Relaxed structures from a DFT study of a free-standing (100) film of 8 cation layers cut from tetragonal (P42/nmc) Hf0.5Zr0.5O2; indexed on a 3.6 × 3.6 × 5.2 Å cell, Hf and Zr in alternate planes, with 3 × (O replaced by 2 F) on each face per 37 Å² cell

They can include metastable forms, forms that only their symmetry keeps from distorting, and reference structures, such as a clean host or a free molecule. Many lattices were held, and may come from another functional. Learned potentials proposed many of the starting structures, and made any amorphous part.

A film (12 F, 8 Hf, 26 O and 8 Zr atoms), relaxed in r2SCAN+rVV10:
54
Lattice="5.1805 0 0 0 7.1601 0 0 0 30.7" pbc="T T F"
F 2.547 7.019 7.003
F 2.539 3.948 7.304
F 3.642 1.787 8.709
F 0.021 3.779 8.833
Hf 2.438 7.106 8.89
Zr 2.062 3.379 9.038
F 4.338 6.173 9.1
O 1.138 1.48 9.169
O 1.719 5.416 9.604
Hf 4.758 1.829 10.566
O 3.492 3.558 10.637
O 3.192 0.45 10.793
Zr 5.165 5.103 10.776
O 0.952 3.326 11.063
F 0.538 0.054 11.245
O 1.447 5.319 12.512
O 4.05 5.359 12.495
O 4.254 1.998 12.559
Hf 2.568 3.529 12.64
Zr 2.518 7.099 12.668
O 1.721 1.747 12.953
Hf 5.125 5.33 14.348
Zr 0.043 1.783 14.37
O 1.041 3.623 14.411
O 3.611 3.689 14.396
O 1.037 7.067 14.405
O 3.667 7.147 14.36
Hf 2.604 7.149 16.141
O 1.565 1.744 16.186
O 4.187 1.857 16.159
Zr 2.593 3.536 16.222
O 1.584 5.383 16.196
O 4.143 5.392 16.183
O 3.625 0.142 17.908
O 1.045 3.61 17.91
Zr 0.012 5.345 17.914
O 3.666 3.484 18.044
Hf 5.165 1.783 18.071
O 1.058 7.106 18.052
O 1.607 1.852 19.521
O 4.051 5.481 19.613
Zr 2.563 0.053 19.669
Hf 2.646 3.562 19.817
O 4.109 1.643 19.906
O 1.509 5.31 19.959
F 0.812 0.171 21.311
Hf 5.158 5.289 21.409
F 1.047 3.409 21.503
O 3.811 3.747 21.479
F 3.608 6.798 21.628
Zr 4.604 1.839 22.019
F 2.805 1.697 22.62
F 0.273 5.506 23.268
F 0.268 1.78 23.697

A film (12 F, 8 Hf, 26 O and 8 Zr atoms), relaxed in r2SCAN+rVV10:
54
Lattice="5.1805 0 0 0 7.1601 0 0 0 30.9" pbc="T T F"
F 3.95 3.456 7.019
F 2.683 0.962 7.78
F 1.296 3.584 8.159
Zr 3.099 3.25 8.68
F 0.718 5.97 8.823
F 4.671 1.781 9.15
O 3.416 5.26 9.2
Hf 2.378 6.971 9.349
F 1.95 1.817 9.889
Zr 4.915 5.325 10.742
O 3.704 0.067 10.889
O 3.75 3.404 10.851
O 1.096 6.979 11.032
Hf 0.115 1.891 11.143
O 1.043 3.794 11.162
O 4.206 5.355 12.647
O 1.605 1.787 12.66
Hf 2.616 3.609 12.68
O 4.18 1.788 12.812
Zr 2.653 7.142 12.781
O 1.713 5.388 13.093
O 1.056 3.522 14.515
O 3.676 3.631 14.515
Hf 0.057 5.367 14.529
O 1.076 0.052 14.623
O 3.664 7.119 14.562
Zr 5.175 1.776 14.659
Zr 2.602 3.594 16.242
O 1.521 5.319 16.277
O 4.113 5.413 16.338
Hf 2.54 0.003 16.371
O 4.102 1.74 16.386
O 1.541 1.849 16.386
O 0.885 7.143 17.808
O 3.598 3.583 18.089
Zr 5.125 5.389 18.119
Hf 5.162 1.762 18.22
O 0.993 3.585 18.241
O 3.573 0.017 18.254
O 1.555 1.577 19.738
Hf 2.482 3.48 19.757
O 1.501 5.553 19.868
O 4.029 1.968 20.049
O 4.073 5.304 20.011
Zr 2.862 0.046 20.158
F 0.647 3.555 21.01
Hf 0.22 5.56 21.551
O 4.362 0.112 21.7
F 3.107 3.591 21.75
F 1.88 6.561 22.078
Zr 4.68 2.122 22.219
F 1.303 1.787 22.737
F 5.096 4.408 23.119
F 3.83 1.916 23.881

A film (12 F, 8 Hf, 26 O and 8 Zr atoms), relaxed in r2SCAN+rVV10:
54
Lattice="5.1805 0 0 0 7.1601 0 0 0 30.8" pbc="T T F"
F 2.365 3.575 6.986
F 2.344 7.046 7.411
F 5.008 3.689 8.072
Zr 3.207 3.535 8.666
F 4.205 5.751 9.057
O 4.003 1.631 9.21
F 1.585 1.972 9.193
Hf 2.651 0.092 9.268
F 1.825 5.205 9.365
O 1.12 0.058 10.717
O 3.693 3.738 10.779
Hf 5.166 1.813 10.883
Zr 0.058 5.33 11.017
O 3.759 7.067 11.071
O 1.013 3.535 11.164
O 4.131 1.902 12.647
Hf 2.629 3.585 12.602
O 1.568 1.747 12.749
O 1.56 5.437 12.65
Zr 2.619 0.03 12.756
O 4.175 5.254 12.774
O 3.666 0.02 14.506
Zr 5.176 1.838 14.505
O 3.597 3.546 14.502
O 1.05 3.605 14.482
Hf 0.021 5.362 14.548
O 1.041 7.154 14.537
Hf 2.571 0.015 16.255
O 1.543 1.772 16.32
O 4.175 1.832 16.301
Zr 2.597 3.54 16.298
O 1.551 5.384 16.266
O 4.107 5.357 16.297
O 3.598 0.123 18.028
Zr 5.154 5.347 18.047
O 1.024 3.629 18.054
Hf 5.144 1.792 18.201
O 3.641 3.476 18.156
O 1.032 7.101 18.152
O 1.579 1.842 19.639
O 4.015 5.471 19.733
Zr 2.534 0.048 19.785
Hf 2.607 3.564 19.92
O 4.08 1.639 20.024
O 1.473 5.319 20.085
F 0.768 0.171 21.438
Hf 5.121 5.285 21.535
F 1.008 3.406 21.611
O 3.771 3.745 21.592
F 3.567 6.789 21.745
Zr 4.567 1.841 22.137
F 2.771 1.69 22.742
F 0.243 5.494 23.392
F 0.236 1.805 23.814

A film (12 F, 8 Hf, 26 O and 8 Zr atoms), relaxed in r2SCAN+rVV10:
54
Lattice="5.1805 0 0 0 7.1601 0 0 0 30.7" pbc="T T F"
F 2.699 3.462 6.995
F 2.688 7.04 7.112
F 0.531 0.423 8.707
F 3.867 5.253 8.668
F 0.584 2.826 8.766
Zr 2.596 3.551 8.859
Hf 2.495 6.921 8.98
O 3.244 1.671 9.261
O 1.465 5.181 9.392
Hf 4.994 1.607 10.378
O 3.895 6.845 10.624
O 4.033 3.676 10.765
Zr 0.146 5.372 10.915
O 1.291 0.198 11.01
F 1.466 2.944 10.952
O 1.733 5.125 12.209
O 4.262 1.6 12.313
Hf 2.937 3.502 12.624
Zr 2.736 7.089 12.563
O 4.218 5.452 12.791
O 1.886 1.814 13.138
O 4.172 3.396 14.244
O 1.418 6.8 14.211
Zr 0.217 1.738 14.284
O 4.005 0.139 14.565
O 1.485 3.838 14.582
Hf 0.004 5.304 14.636
Hf 2.582 0.045 16.064
O 1.102 1.512 16.118
O 3.762 5.211 16.135
Zr 2.369 3.611 16.417
O 3.595 1.953 16.456
O 1.168 5.71 16.489
O 0.7 3.536 17.562
O 3.549 7.057 17.909
Hf 4.83 1.848 18.077
Zr 5.031 5.421 18.136
O 3.505 3.75 18.387
O 0.853 0.224 18.491
F 1.121 2.405 19.748
O 1.295 5.152 19.69
Zr 2.44 7.138 19.785
O 3.735 1.674 19.935
O 3.872 5.665 20.076
Hf 2.773 3.743 20.322
O 1.121 0.168 21.308
O 4.523 3.678 21.439
Hf 0.092 5.588 21.72
Zr 5.171 1.797 21.842
F 2.003 2.523 21.934
F 3.9 0.096 22.032
F 2.055 4.925 21.993
F 5.079 5.47 23.587
F 5.067 1.888 23.705
